Crystal record: TaWCo4 (Cmmm)

TaWCo4 was derived from TaWMo4 (Cmmm; itself a constructed crystal) by replacing Mo by Co.

We optimised the atoms and lattice with plane-wave PBEsol in our DFT code, keeping the symmetry. We then ran AM05+SOC (VASP) on the result. For comparison we relaxed it with the machine-learned potential PET-OMat-S and r2SCAN (our DFT code).

Computing times, on virtual CPUs of a shared Intel Xeon server
Method | k-points | One run
PBEsol (our DFT code) | 9×9×8 | 2.7 min on 1 CPU
AM05+SOC (VASP) | 9×9×8 | not given
r2SCAN (our DFT code) | 9×9×8 | 2.2 min on 1 CPU
PET-OMat-S | n/a | under 1 s on 1 CPU
One run is the wall time to compute the 6-atom cell from scratch, at fixed geometry with those k-points, plus any analysis of its bands, orbitals and charges, which differs between methods.

A machine-learned potential finds that this structure, once disturbed, distorts and gains at least 39 meV per atom. The density of states is a broadened average over interpolated bands, and can be 20% or more from the value at the Fermi level itself. The spins were started parallel, and another order may lie lower.

The crystal is orthorhombic (Cmmm). Its primitive cell in fractional coordinates:
a, b, c = 4.501, 4.501, 4.327 Å; α, β, γ = 90°, 90°, 122.48°
Co 0.6629 0.3371 0
Co 0.3371 0.6629 0
Co 0.8333 0.1667 0.5
Co 0.1667 0.8333 0.5
Ta 0 0 0
W 0.5 0.5 0.5

Formation energy (eV/atom): PBEsol gives 0.002, PET-OMat-S gives −0.001
Spin moment per atom (μB): PBEsol gives 0.39, AM05+SOC gives 0.32, r2SCAN gives 1.01
Volume per atom (Å³): PBEsol gives 12.33, PET-OMat-S gives 12.82
Density of states at E_F (states/eV per atom): PBEsol gives 1.59, AM05+SOC gives 1.59, r2SCAN gives 0.69
Highest phonon at Γ (cm⁻¹): PBEsol gives 243, PET-OMat-S gives 224

It has no band gap in PBEsol, and the states at the Fermi level are mainly Co d. The hybrid HSE06 in our DFT code has no result, as it relaxes the crystal to another structure. The hybrid HSE12s in our DFT code has no result, as it relaxes the crystal to another structure.

At 0 K, PBEsol finds it unstable against strain, though r2SCAN finds no imaginary vibration at the zone centre.